Relaxed crystal structures

Ru2Pt (I4/mmm), relaxed in r2SCAN:
{"group": "I4/mmm", "cell": {"a": 2.703, "c": 11.586}, "sites": [["Ru", "4e", 0, 0, 0.3248], ["Pt", "2a", 0, 0, 0]]}
